Computed properties of KMoAsCl2 (P-6m2)

KMoAsCl2 was derived from KTiAsCl2 (P-6m2; itself a randomly generated crystal) by replacing Ti by Mo.

Structure relaxed by PBE in the program VASP. Also run on that structure: LDA (GPAW). Relaxed separately: the machine-learned potential PET-OMat-S.

Computing times, on virtual CPUs of a shared server
Method | k-points | One run
PBE (VASP) | 10×10×5 | not given
LDA (GPAW) | 10×10×5 | 2.5 min on 2 CPUs
r2SCAN (VASP) | 10×10×5 | not given
PET-OMat-S | n/a | under 1 s on 1 CPU
One run is the wall time to compute the 5-atom cell from scratch, at fixed geometry with those k-points, plus any analysis of its bands, orbitals and charges, which differs between methods.

A machine-learned potential finds that this structure, once disturbed, distorts and gains at least 81 meV per atom. The density of states is a broadened average over interpolated bands, and can be 20% or more from the value at the Fermi level itself. Bulk KMoAsCl2 was computed with parallel spins. At its relaxed geometry under PBE, the lower of two antiparallel starts ends within 15 meV per magnetic atom, so the true order is left open.

The crystal is hexagonal (P-6m2). Its primitive cell in POSCAR format:
KMoAsCl2
1.0
4.2689 0 0
-2.1345 3.697 0
0 0 8.7351
Cl K Mo As
2 1 1 1
Direct
0.3333 0.6667 0.714
0.3333 0.6667 0.286
0.6667 0.3333 0.5
0.3333 0.6667 0
0 0 0

At 0 K, PET-OMat-S finds almost no stiffness against one strain.

Method | Formation energy (eV/atom) | Spin moment per atom (μB) | Volume per atom (Å³) | Density of states at E_F (states/eV per atom)
PBE | −0.801 | 0.24 | 27.57 | 0.19
PET-OMat-S | −0.874 | n/a | 27.34 | n/a
LDA | n/a | 0.24 | n/a | 0.30

It has no band gap in PBE, and the states at the Fermi level are mainly Mo d.